Relaxed point defects in In3GaN4 (P63mc)

Each is one defect in a periodic cell, named by the atoms that it adds and removes. Nearby atoms may have rearranged, and its site needn't be the most stable one. Unless it was free, the lattice is the bulk crystal's, which may come from another functional.

N in place of one Ga atom (Ga11In36N49, charge +3, atomic moments summing to 0.7 μB), loosely relaxed in r2SCAN+rVV10:
96
Lattice="0 0 -11.1513 0 -11.9294 0 -10.3312 -5.9647 0" pbc="T T T"
In -10.314 -15.938 -11.144
In -8.581 -12.934 -11.146
In -1.715 -6.969 -11.044
N -6.875 -14.059 -10.53
N -8.716 -10.902 -10.536
N -5.053 -10.878 -10.535
N -1.812 -10.871 -10.536
N -10.329 -8.091 -10.535
N -3.43 -8.103 -10.516
N -8.486 -4.925 -10.532
N -5.262 -4.922 -10.515
N -1.595 -4.917 -10.515
N -6.889 -7.968 -10.313
N -3.439 -1.987 -10.312
N -10.151 -14.033 -9.871
N -9.835 -14.211 -8.555
In -6.786 -14.018 -8.404
Ga -3.445 -13.87 -8.379
In -8.705 -10.935 -8.409
In -5.148 -10.911 -8.379
In -1.771 -10.863 -8.409
Ga -6.932 -7.982 -8.38
In -3.573 -8.02 -8.371
In -8.48 -5.021 -8.406
In -5.174 -4.972 -8.354
In -1.738 -4.836 -8.369
In -0.017 -2.026 -8.378
N -10.194 -15.386 -7.917
N -9.007 -13.306 -7.917
N -1.807 -12.924 -7.754
N -6.936 -9.875 -7.753
N -5.08 -12.959 -7.731
N -8.541 -7.028 -7.733
N -5.347 -7.029 -7.709
N -3.484 -3.791 -7.709
N -1.971 -6.823 -7.637
N -3.437 -9.944 -7.514
N -6.89 -3.985 -7.524
N -0.005 -3.992 -7.514
In -10.311 -15.81 -5.577
In -8.688 -13.001 -5.578
In -5.141 -12.927 -5.56
In -6.892 -9.92 -5.58
Ga -3.445 -9.936 -5.57
In -8.598 -6.99 -5.562
Ga -6.883 -3.988 -5.581
Ga -0.012 -3.987 -5.571
In -1.746 -1.011 -5.58
In -5.214 -6.987 -5.537
In -1.735 -6.958 -5.509
In -3.453 -3.928 -5.537
N -8.527 -16.826 -4.994
N -6.916 -14.037 -4.995
N -8.722 -10.935 -5.017
N -5.056 -10.865 -4.96
N -1.784 -10.848 -5.014
N -0.009 -2.127 -4.96
N -3.46 -8.08 -4.915
N -5.282 -4.91 -4.95
N -1.627 -4.9 -4.916
N -3.446 -13.894 -4.737
N -6.913 -7.971 -4.737
N -0.043 -7.934 -4.697
In -6.888 -13.962 -2.804
Ga -3.441 -13.912 -2.8
In -8.637 -10.944 -2.815
In -5.137 -10.916 -2.797
In -1.735 -10.917 -2.813
Ga -6.894 -7.965 -2.799
Ga -0.005 -7.956 -2.751
In -8.58 -4.96 -2.803
In -5.186 -4.965 -2.783
In -0.008 -2.036 -2.796
In -3.434 -7.993 -2.743
In -1.692 -4.969 -2.744
N -5.07 -12.99 -2.185
N -1.824 -12.977 -2.179
N -6.9 -9.836 -2.18
N -8.511 -7.021 -2.185
N -5.274 -7.034 -2.162
N -3.441 -3.853 -2.162
N -10.321 -15.777 -2.128
N -8.72 -13.008 -2.131
N -1.59 -7.043 -2.051
N -10.312 -9.957 -1.957
N -3.43 -9.964 -1.957
N -6.888 -3.985 -1.96
In -5.116 -12.936 -0.033
Ga -3.442 -9.963 -0.028
Ga -10.319 -9.944 -0.028
In -6.881 -9.917 -0.021
In -8.58 -7.009 -0.033
In -5.202 -6.983 -0.009
Ga -6.867 -3.996 -0.029
In -3.448 -3.94 -0.009
In -1.743 -1.025 -0.02

N in place of one Ga atom (Ga11In36N49, charge +1, atomic moments summing to 0.8 μB), loosely relaxed in r2SCAN+rVV10:
96
Lattice="0 0 -11.1513 0 -11.9294 0 -10.3312 -5.9647 0" pbc="T T T"
In -10.284 -15.921 -11.135
In -8.579 -12.968 -11.132
In -5.185 -6.999 -11.146
In -3.428 -3.947 -11.147
In -1.651 -7.006 -10.891
N -6.843 -14.072 -10.548
N -8.722 -10.918 -10.534
N -5.051 -10.884 -10.539
N -1.799 -10.86 -10.536
N -10.323 -8.09 -10.539
N -3.442 -8.109 -10.498
N -8.461 -4.94 -10.544
N -5.244 -4.933 -10.517
N -1.595 -4.902 -10.499
N -6.891 -7.98 -10.316
N -3.429 -1.98 -10.315
N -10.139 -14.037 -9.919
N -9.881 -14.182 -8.546
In -6.814 -14.02 -8.405
Ga -3.452 -13.849 -8.377
In -8.757 -10.992 -8.394
In -5.159 -10.892 -8.376
In -1.752 -10.788 -8.397
Ga -6.954 -7.985 -8.378
In -8.507 -4.987 -8.398
In -0.035 -2.028 -8.377
In -3.523 -7.956 -8.323
In -5.157 -4.986 -8.343
In -1.771 -4.906 -8.326
N -10.178 -15.428 -7.924
N -8.931 -13.315 -7.933
N -1.811 -12.882 -7.768
N -6.977 -9.891 -7.766
N -5.092 -12.946 -7.745
N -8.558 -7.022 -7.745
N -5.378 -7.047 -7.707
N -1.828 -6.902 -7.745
N -3.487 -3.757 -7.709
N -3.461 -9.928 -7.507
N -6.864 -4.002 -7.528
N -0.03 -3.981 -7.507
In -8.727 -13.002 -5.626
In -5.153 -12.927 -5.578
In -1.753 -12.925 -5.595
In -6.91 -9.921 -5.593
Ga -3.453 -9.922 -5.566
In -0.001 -9.807 -5.617
In -8.605 -6.979 -5.579
In -1.762 -6.941 -5.642
Ga -6.886 -3.985 -5.595
Ga -0.031 -3.989 -5.565
In -5.206 -6.993 -5.544
In -3.445 -3.932 -5.545
N -8.544 -16.813 -5.006
N -6.935 -14.029 -5.005
N -8.732 -10.935 -5.009
N -5.07 -10.864 -4.961
N -1.789 -10.841 -5.005
N -0.018 -2.118 -4.96
N -3.457 -8.076 -4.887
N -5.284 -4.909 -4.947
N -1.632 -4.905 -4.888
N -3.452 -13.888 -4.744
N -6.921 -7.969 -4.741
N -0.079 -7.909 -4.697
In -6.893 -13.963 -2.816
In -8.641 -10.953 -2.814
In -5.135 -10.91 -2.798
In -1.73 -10.912 -2.81
Ga -6.892 -7.967 -2.803
Ga -0.017 -7.947 -2.753
In -8.581 -4.958 -2.817
In -5.179 -4.971 -2.783
Ga -3.439 -1.985 -2.805
In -0.01 -2.041 -2.798
In -3.405 -7.982 -2.721
In -1.688 -5.001 -2.722
N -5.07 -12.99 -2.196
N -1.824 -12.976 -2.174
N -6.903 -9.838 -2.175
N -8.511 -7.022 -2.191
N -5.273 -7.04 -2.158
N -3.437 -3.853 -2.159
N -10.315 -15.779 -2.132
N -8.716 -13.013 -2.13
N -10.311 -9.957 -1.952
N -3.429 -9.967 -1.951
N -1.576 -7.051 -1.968
N -6.884 -3.99 -1.969
In -5.11 -12.941 -0.036
Ga -10.327 -9.954 -0.018
Ga -3.437 -9.951 -0.016
In -6.891 -9.932 -0.009
In -8.571 -7.007 -0.031
Ga -6.847 -4.008 -0.031
In -1.735 -1.011 -0.009

N in place of one Ga atom (Ga11In36N49, charge -1, atomic moments summing to 0.7 μB), loosely relaxed in r2SCAN+rVV10:
96
Lattice="0 0 -11.1513 0 -11.9294 0 -10.3312 -5.9647 0" pbc="T T T"
In -1.73 -12.923 -11.145
In -5.166 -6.97 -11.143
In -10.303 -15.836 -10.998
In -1.652 -6.967 -11.007
N -6.819 -14.045 -10.585
N -8.682 -10.817 -10.585
N -5.048 -10.868 -10.543
N -1.818 -10.85 -10.507
N -10.319 -8.063 -10.521
N -3.413 -8.083 -10.508
N -8.461 -4.891 -10.519
N -5.247 -4.909 -10.52
N -1.579 -4.885 -10.519
N -6.869 -7.943 -10.319
N -3.426 -1.979 -10.319
N -10.051 -13.737 -9.987
N -9.988 -13.673 -8.632
In -6.86 -14.01 -8.445
Ga -3.49 -13.912 -8.376
In -5.142 -10.921 -8.38
In -8.673 -10.847 -8.448
Ga -6.904 -7.992 -8.375
In -1.78 -10.945 -8.325
In -3.476 -8.001 -8.324
In -8.559 -5.034 -8.343
In -5.188 -5.002 -8.344
In -1.755 -4.893 -8.341
In -0.037 -1.989 -8.344
N -8.892 -13.064 -8.058
N -5.115 -12.976 -7.76
N -6.905 -9.869 -7.757
N -10.32 -16.167 -7.66
N -8.495 -7.105 -7.734
N -5.338 -7.058 -7.725
N -1.928 -6.824 -7.665
N -3.515 -3.805 -7.733
N -1.894 -1.101 -7.725
N -3.475 -9.961 -7.489
N -6.89 -3.987 -7.532
N -0.012 -3.972 -7.534
In -8.752 -13.009 -5.697
In -5.162 -12.95 -5.598
In -1.77 -12.936 -5.568
In -6.904 -9.924 -5.595
In -0.025 -9.948 -5.605
In -8.592 -6.968 -5.579
In -5.197 -6.997 -5.569
In -1.741 -6.977 -5.604
Ga -6.904 -3.994 -5.592
In -3.443 -3.958 -5.578
Ga -0.019 -3.985 -5.593
Ga -3.455 -9.952 -5.547
N -6.951 -14.029 -5.032
N -8.734 -10.938 -5.034
N -5.085 -10.891 -4.964
N -5.281 -4.917 -4.958
N -0.009 -2.118 -4.959
N -1.856 -10.888 -4.891
N -3.467 -8.097 -4.892
N -8.5 -4.914 -4.91
N -1.616 -4.904 -4.911
N -3.472 -13.925 -4.742
N -6.907 -7.972 -4.74
N -0.054 -7.982 -4.723
In -6.89 -13.957 -2.852
In -8.639 -10.923 -2.853
In -8.591 -16.871 -2.757
Ga -10.33 -13.917 -2.777
In -5.125 -10.914 -2.815
Ga -6.887 -7.95 -2.807
In -5.184 -4.964 -2.799
In -1.687 -4.97 -2.76
Ga -3.442 -1.988 -2.809
In -0.001 -2.013 -2.8
In -1.724 -10.901 -2.741
In -3.415 -7.978 -2.742
N -8.7 -12.978 -2.183
N -5.067 -12.986 -2.203
N -6.89 -9.826 -2.205
N -8.501 -7.02 -2.16
N -5.27 -7.026 -2.153
N -3.44 -3.853 -2.161
N -1.829 -1.056 -2.156
N -10.316 -15.747 -2.046
N -10.311 -9.938 -1.969
N -1.576 -7.028 -2.048
N -6.87 -3.969 -1.968
N -3.447 -9.947 -1.933
In -8.499 -12.864 -0.052
In -5.086 -12.925 -0.047
Ga -10.316 -9.914 -0.034
In -6.846 -9.872 -0.049
Ga -3.428 -9.938 -0.003
In -8.568 -6.966 -0.001
Ga -6.851 -3.985 -0.033
In -3.429 -3.937 -0.002

N in place of one In atom (Ga12In35N49, charge +2), loosely relaxed in r2SCAN+rVV10:
96
Lattice="0 0 -11.1513 0 -11.9294 0 -10.3312 -5.9647 0" pbc="T T T"
In -5.129 -13.012 -11.143
Ga -3.485 -9.956 -11.116
In -6.836 -9.873 -11.138
In -5.21 -7.001 -11.107
In -8.638 -6.936 -11.146
N -1.441 -5.398 -10.771
N -8.624 -16.749 -10.557
N -3.513 -8.128 -10.576
N -0.355 -7.52 -10.599
N -6.933 -14.065 -10.511
N -5.083 -10.959 -10.513
N -8.668 -10.862 -10.512
N -1.854 -10.885 -10.496
N -5.323 -4.923 -10.508
N -0.047 -2.17 -10.524
N -6.964 -7.922 -10.299
N -3.41 -2.109 -10.334
In -3.494 -8.005 -8.469
In -8.618 -16.856 -8.385
Ga -6.911 -7.929 -8.359
Ga -0.108 -7.842 -8.355
In -1.688 -5.049 -8.431
Ga -3.44 -2.021 -8.385
In -0.027 -2.032 -8.352
In -6.907 -13.956 -8.344
In -8.625 -10.882 -8.343
In -5.134 -10.923 -8.345
In -1.792 -10.907 -8.331
In -5.221 -4.974 -8.34
N -8.771 -12.974 -7.802
N -5.06 -13.013 -7.759
N -1.849 -12.986 -7.752
N -0.035 -9.726 -7.828
N -8.544 -6.997 -7.755
N -3.408 -3.908 -7.8
N -6.885 -9.804 -7.739
N -5.286 -7.031 -7.704
N -1.706 -7.031 -7.696
N -0.052 -4.013 -7.551
N -6.915 -15.912 -7.531
N -3.467 -9.91 -7.477
Ga -6.897 -15.904 -5.596
In -8.667 -12.93 -5.591
In -5.128 -12.936 -5.59
In -1.757 -12.935 -5.589
In -6.866 -9.882 -5.579
In -0.011 -9.848 -5.596
In -8.584 -6.952 -5.59
In -3.424 -3.953 -5.601
Ga -0.015 -3.984 -5.591
Ga -3.443 -9.918 -5.538
In -5.176 -6.983 -5.541
In -1.738 -6.973 -5.543
N -8.534 -16.806 -4.964
N -6.906 -14.022 -4.992
N -8.709 -10.864 -5
N -1.807 -10.861 -4.977
N -5.269 -4.892 -4.973
N -0.003 -2.113 -4.986
N -5.057 -10.874 -4.94
N -1.614 -4.925 -4.883
N -3.428 -8.061 -4.781
N -6.9 -7.931 -4.727
N -3.443 -2.001 -4.746
N -0.035 -7.901 -4.641
In -8.586 -16.871 -2.792
In -6.842 -13.957 -2.83
In -8.579 -10.89 -2.846
In -5.124 -10.928 -2.78
In -1.74 -10.92 -2.818
In -10.316 -7.958 -2.829
Ga -6.891 -7.936 -2.79
In -5.204 -4.942 -2.814
Ga -3.425 -1.986 -2.805
Ga -10.203 -13.93 -2.71
In -1.664 -4.906 -2.729
In -3.492 -8.006 -2.583
N -5.038 -12.999 -2.158
N -8.637 -12.944 -2.164
N -6.858 -9.8 -2.154
N -0.008 -9.799 -2.152
N -8.507 -7 -2.156
N -3.436 -3.867 -2.162
N -1.811 -1.053 -2.179
N -5.288 -6.977 -2.133
N -6.89 -15.895 -1.958
N -10.268 -9.922 -1.985
N -3.415 -9.981 -1.916
N -1.326 -6.844 -1.511
N -1.087 -6.61 -0.186
Ga -10.178 -9.919 -0.085
Ga -6.936 -15.916 -0.021
In -8.543 -12.866 -0.032
In -1.766 -12.947 -0.014
In -0.149 -9.798 -0.019
In -3.488 -4.062 -0.038

N in place of one In atom (Ga12In35N49, charge +3, atomic moments summing to 0.7 μB), loosely relaxed in r2SCAN+rVV10:
96
Lattice="0 0 -11.1513 0 -11.9294 0 -10.3312 -5.9647 0" pbc="T T T"
In -5.128 -13.008 -11.144
In -6.849 -9.885 -11.149
In -8.626 -6.939 -11.144
N -1.469 -5.412 -10.762
N -0.386 -7.541 -10.594
N -8.599 -16.757 -10.55
N -6.934 -14.05 -10.508
N -8.675 -10.866 -10.505
N -5.075 -10.937 -10.515
N -1.831 -10.881 -10.501
N -3.678 -8.226 -10.467
N -5.308 -4.893 -10.506
N -0.028 -2.17 -10.519
N -6.922 -7.929 -10.305
N -3.403 -2.084 -10.33
In -8.613 -16.859 -8.377
Ga -6.906 -7.934 -8.358
Ga -0.098 -7.848 -8.353
In -1.681 -5.029 -8.423
Ga -3.436 -2.012 -8.382
In -6.909 -13.953 -8.34
In -8.622 -10.882 -8.334
In -5.14 -10.935 -8.339
In -1.776 -10.918 -8.331
In -3.486 -7.995 -8.332
In -5.216 -4.954 -8.334
In -0.021 -2.03 -8.345
N -8.771 -12.972 -7.8
N -5.061 -13.015 -7.759
N -1.842 -12.986 -7.751
N -0.033 -9.728 -7.829
N -8.533 -7.001 -7.761
N -3.404 -3.899 -7.8
N -6.878 -9.803 -7.741
N -5.291 -7.017 -7.714
N -1.692 -7.019 -7.7
N -6.915 -15.908 -7.529
N -3.462 -9.935 -7.482
N -0.045 -4.009 -7.546
Ga -6.9 -15.899 -5.596
In -8.665 -12.93 -5.588
In -5.131 -12.94 -5.587
In -1.753 -12.937 -5.587
In -6.865 -9.883 -5.578
In -0.006 -9.849 -5.596
In -8.586 -6.952 -5.593
Ga -0.009 -3.98 -5.586
In -3.419 -3.946 -5.599
Ga -3.44 -9.938 -5.544
In -5.194 -6.967 -5.545
In -1.721 -6.96 -5.539
N -8.532 -16.808 -4.967
N -6.908 -14.022 -4.986
N -8.706 -10.864 -5
N -1.803 -10.861 -4.98
N -5.267 -4.885 -4.981
N 0.001 -2.112 -4.983
N -5.055 -10.875 -4.942
N -1.612 -4.919 -4.882
N -3.432 -8.06 -4.843
N -6.9 -7.931 -4.729
N -3.441 -1.997 -4.746
N -0.035 -7.903 -4.64
In -8.578 -16.873 -2.798
In -6.848 -13.949 -2.826
In -8.583 -10.894 -2.849
In -5.127 -10.931 -2.788
In -1.725 -10.925 -2.826
In -10.314 -7.962 -2.827
Ga -6.896 -7.94 -2.797
In -5.201 -4.921 -2.829
Ga -3.422 -1.979 -2.807
Ga -10.21 -13.936 -2.711
In -3.509 -8.013 -2.684
In -1.668 -4.908 -2.727
N -5.037 -12.992 -2.155
N -8.653 -12.944 -2.155
N -6.857 -9.801 -2.157
N 0 -9.805 -2.154
N -8.501 -7.003 -2.151
N -5.274 -6.974 -2.155
N -3.434 -3.86 -2.164
N -1.807 -1.05 -2.176
N -6.887 -15.892 -1.957
N -10.272 -9.929 -1.979
N -3.405 -9.956 -1.936
N -1.378 -6.869 -1.502
N -1.136 -6.636 -0.175
Ga -10.176 -9.92 -0.083
Ga -6.932 -15.897 -0.024
In -8.559 -12.869 -0.026
Ga -3.459 -10.042 -0.007
In -0.11 -9.815 -0.024
In -5.261 -6.923 -0.007
In -3.477 -4.025 -0.043
In -1.745 -1.024 -0.016

N in place of one In atom (Ga12In35N49, charge +1, atomic moments summing to 0.7 μB), loosely relaxed in r2SCAN+rVV10:
96
Lattice="0 0 -11.1513 0 -11.9294 0 -10.3312 -5.9647 0" pbc="T T T"
In -5.127 -13.02 -11.147
Ga -3.486 -9.968 -11.115
In -6.838 -9.875 -11.137
In -5.215 -6.999 -11.11
In -8.645 -6.938 -11.146
N -1.443 -5.366 -10.785
N -8.631 -16.745 -10.561
N -3.522 -8.136 -10.576
N -0.319 -7.53 -10.614
N -6.931 -14.059 -10.516
N -5.084 -10.965 -10.51
N -8.659 -10.857 -10.52
N -1.855 -10.895 -10.495
N -5.327 -4.923 -10.507
N -0.046 -2.18 -10.529
N -6.965 -7.918 -10.295
N -3.409 -2.121 -10.338
In -3.496 -8.004 -8.47
In -1.699 -5.052 -8.46
In -8.626 -16.853 -8.389
In -6.913 -13.955 -8.352
In -8.633 -10.888 -8.357
Ga -6.912 -7.929 -8.355
Ga -0.125 -7.84 -8.418
Ga -3.443 -2.026 -8.389
In -0.03 -2.035 -8.359
In -5.137 -10.923 -8.343
In -1.793 -10.907 -8.331
In -5.222 -4.978 -8.34
N -8.785 -12.981 -7.812
N -5.062 -13.013 -7.76
N -1.852 -12.987 -7.751
N -0.04 -9.72 -7.827
N -8.548 -6.996 -7.754
N -3.413 -3.908 -7.791
N -6.892 -9.807 -7.739
N -5.287 -7.033 -7.692
N -1.708 -7.031 -7.703
N -0.061 -4.018 -7.559
N -6.919 -15.913 -7.532
N -3.469 -9.908 -7.47
Ga -6.897 -15.906 -5.595
In -8.674 -12.934 -5.601
In -5.128 -12.934 -5.589
In -1.756 -12.934 -5.587
In -6.869 -9.882 -5.579
In -0.012 -9.839 -5.596
In -8.582 -6.949 -5.589
In -3.424 -3.956 -5.595
Ga -0.018 -3.987 -5.597
Ga -3.441 -9.904 -5.525
In -5.158 -6.992 -5.518
In -1.739 -6.977 -5.548
N -8.535 -16.803 -4.962
N -6.907 -14.022 -4.997
N -8.709 -10.865 -5.006
N -1.806 -10.861 -4.974
N -5.271 -4.894 -4.966
N -0.001 -2.114 -4.989
N -5.057 -10.872 -4.94
N -1.613 -4.925 -4.887
N -3.416 -8.06 -4.742
N -6.9 -7.931 -4.727
N -3.443 -2.001 -4.746
N -0.035 -7.897 -4.638
In -8.589 -16.857 -2.786
In -6.842 -13.95 -2.83
In -8.575 -10.888 -2.845
In -5.114 -10.913 -2.777
In -1.738 -10.913 -2.81
In -10.306 -7.961 -2.826
Ga -6.873 -7.93 -2.787
In -5.195 -4.948 -2.802
Ga -3.421 -1.99 -2.802
Ga -10.229 -13.891 -2.693
In -1.648 -4.921 -2.726
In -3.39 -7.955 -2.489
N -5.032 -12.994 -2.163
N -8.627 -12.939 -2.173
N -6.854 -9.795 -2.154
N -0.008 -9.782 -2.153
N -8.498 -6.992 -2.159
N -3.424 -3.869 -2.161
N -1.804 -1.053 -2.182
N -5.27 -6.987 -2.135
N -6.884 -15.892 -1.958
N -10.259 -9.917 -1.989
N -3.412 -9.979 -1.911
N -1.382 -6.873 -1.557
N -1.135 -6.633 -0.194
Ga -10.209 -9.955 -0.078
Ga -6.935 -15.911 -0.019
In -8.57 -12.874 -0.031
In -0.161 -9.772 -0.014
In -3.457 -4.096 -0.028
In -1.763 -1.026 -0.014

N in place of one In atom (Ga12In35N49, charge -1, atomic moments summing to 0.7 μB), loosely relaxed in r2SCAN+rVV10:
96
Lattice="0 0 -11.1513 0 -11.9294 0 -10.3312 -5.9647 0" pbc="T T T"
Ga -3.491 -9.953 -11.124
In -0.161 -9.654 -11.133
In -5.158 -7.004 -11.115
In -3.347 -4.121 -11.115
N -1.18 -6.592 -10.94
N -8.621 -16.718 -10.571
N -6.938 -14.051 -10.534
N -5.087 -10.98 -10.534
N -1.836 -10.867 -10.528
N -8.625 -10.838 -10.537
N -3.571 -8.189 -10.465
N -5.288 -4.91 -10.527
N -0.027 -2.14 -10.526
N -1.378 -5.301 -10.428
N -6.952 -7.899 -10.32
N -0.275 -7.423 -10.31
N -3.395 -2.103 -10.334
In -8.602 -16.848 -8.408
In -6.897 -13.952 -8.37
In -8.611 -10.883 -8.379
In -5.135 -10.919 -8.378
In -1.769 -10.912 -8.37
In -3.432 -7.989 -8.38
Ga -6.893 -7.921 -8.383
In -5.201 -4.963 -8.36
Ga -3.432 -2.013 -8.386
In -0.009 -2.016 -8.364
Ga -0.098 -7.812 -8.284
In -1.668 -5.039 -8.224
N -8.716 -12.952 -7.782
N -5.054 -13.006 -7.765
N -0.018 -9.743 -7.848
N -8.523 -6.984 -7.757
N -3.431 -3.873 -7.758
N -1.835 -12.985 -7.742
N -6.872 -9.791 -7.743
N -5.286 -7.011 -7.73
N -6.902 -15.906 -7.529
N -3.454 -9.964 -7.514
N -10.303 -9.928 -7.526
N -1.684 -7.041 -7.52
In -10.324 -15.877 -5.655
In -5.124 -12.954 -5.595
In -8.599 -12.916 -5.617
Ga -10.32 -9.919 -5.585
In -6.871 -9.89 -5.576
Ga -3.464 -9.948 -5.585
In -8.578 -6.955 -5.588
In -5.189 -6.987 -5.573
Ga -6.889 -3.982 -5.584
In -3.438 -3.945 -5.575
In -1.749 -1.009 -5.569
In -1.719 -7.004 -5.272
N -8.508 -16.832 -4.951
N -6.867 -14.043 -4.97
N -8.703 -10.858 -4.96
N -5.075 -10.907 -4.955
N -1.816 -10.867 -4.964
N -10.318 -8.053 -4.953
N -1.599 -4.827 -4.971
N -3.538 -8.145 -4.913
N -5.269 -4.906 -4.946
N -10.206 -13.972 -4.814
N -6.908 -7.94 -4.733
N -3.441 -1.989 -4.725
Ga -10.325 -13.901 -2.869
In -8.617 -16.854 -2.776
In -6.892 -13.956 -2.81
In -8.629 -10.908 -2.803
In -5.141 -10.936 -2.792
In -1.755 -10.892 -2.794
Ga -6.899 -7.933 -2.795
N -1.649 -7.018 -2.836
In -5.186 -4.963 -2.774
In -1.681 -4.952 -2.773
Ga -3.438 -1.997 -2.781
In -0.003 -2.019 -2.792
In -3.47 -8.002 -2.697
N -8.716 -12.977 -2.175
N -5.063 -13.012 -2.163
N -1.826 -12.975 -2.173
N -6.883 -9.806 -2.171
N -8.524 -6.999 -2.161
N -0.025 -9.762 -2.14
N -5.303 -7.014 -2.138
N -3.426 -3.866 -2.119
N -6.892 -15.907 -1.961
N -3.463 -9.983 -1.922
N -10.318 -9.938 -1.926
Ga -6.914 -15.907 -0.024
In -5.123 -13.032 -0.002
In -8.629 -12.876 -0.028
In -1.753 -12.933 -0.013
Ga -10.222 -9.95 -0.006
In -6.819 -9.859 -0.006
In -8.632 -6.909 -0.001

Ga in place of one N atom (Ga13In36N47, charge +2), loosely relaxed in r2SCAN+rVV10:
96
Lattice="0 0 -11.1513 0 -11.9294 0 -10.3312 -5.9647 0" pbc="T T T"
In -8.609 -6.994 -11.149
In -3.465 -3.934 -11.126
N -3.474 -8.052 -10.681
N -1.832 -10.895 -10.599
N -1.613 -4.905 -10.572
N -6.872 -14.028 -10.517
N -8.707 -10.858 -10.524
N -5.051 -10.85 -10.506
N -8.508 -4.912 -10.517
N -5.291 -4.893 -10.506
N -0.019 -2.12 -10.522
N -10.3 -13.925 -10.376
N -3.444 -13.898 -10.315
N -6.905 -7.949 -10.312
Ga -9.901 -14.064 -8.562
In -3.606 -7.632 -8.588
In -1.781 -11.076 -8.496
In -6.774 -13.92 -8.37
Ga -3.45 -13.904 -8.383
In -8.654 -10.901 -8.376
In -5.105 -10.817 -8.356
Ga -6.953 -7.963 -8.381
In -1.857 -5.092 -8.4
In -8.56 -5.047 -8.37
In -0.073 -2.132 -8.367
In -5.254 -4.904 -8.345
N -8.632 -12.973 -7.735
N -5.01 -12.885 -7.736
N -6.895 -9.815 -7.738
N -0.057 -9.828 -7.74
N -8.59 -7.087 -7.743
N -5.417 -6.969 -7.712
N -3.505 -3.811 -7.74
N -1.836 -1.089 -7.717
N -6.964 -15.866 -7.518
N -3.281 -9.731 -7.544
N -0.114 -4.121 -7.542
Ga -1.655 -8.6 -7.131
In -8.6 -12.948 -5.56
In -5.117 -12.944 -5.575
In -6.902 -9.908 -5.577
In -8.586 -7.023 -5.583
In -5.212 -6.972 -5.556
Ga -6.874 -3.975 -5.58
Ga -0.02 -4.014 -5.597
In -3.447 -3.934 -5.591
In -1.745 -1.02 -5.559
Ga -3.466 -9.932 -5.514
In -10.241 -15.928 -5.444
In -1.667 -6.971 -5.123
N -6.859 -14.045 -4.954
N -8.724 -10.886 -4.972
N -5.063 -10.872 -4.986
N -1.816 -10.861 -4.974
N -5.265 -4.902 -4.965
N -0.006 -2.146 -4.98
N -3.499 -8.08 -4.864
N -8.449 -4.964 -4.939
N -1.633 -4.893 -4.905
N -6.894 -7.969 -4.735
N -3.438 -1.989 -4.734
N -10.208 -13.963 -4.643
In -6.865 -13.954 -2.789
Ga -3.449 -13.911 -2.802
In -8.632 -10.913 -2.803
In -5.146 -10.923 -2.806
In -1.751 -10.925 -2.791
In -10.32 -7.997 -2.815
Ga -6.902 -7.96 -2.803
In -8.544 -4.987 -2.766
In -5.192 -4.93 -2.804
Ga -10.257 -13.939 -2.719
In -3.498 -7.999 -2.688
In -1.705 -4.892 -2.716
N -10.313 -15.815 -2.178
N -8.671 -12.969 -2.151
N -5.053 -12.973 -2.167
N -6.88 -9.821 -2.174
N -8.51 -7.041 -2.157
N -5.31 -6.992 -2.188
N -1.599 -7.024 -2.237
N -1.816 -1.065 -2.211
N -3.465 -3.833 -2.14
N -3.446 -9.975 -1.961
N -6.884 -15.9 -1.937
N -10.306 -9.936 -1.947
In -1.685 -6.953 -0.055
In -5.274 -6.925 -0.053
In -1.752 -1.054 -0.064
In -10.324 -15.916 -0.041
Ga -6.891 -15.892 -0.003
In -8.575 -12.894 -0.025
In -5.125 -12.915 -0.006
Ga -10.322 -9.939 -0.012
In -6.88 -9.896 -0.01
Ga -3.456 -9.95 -0.034
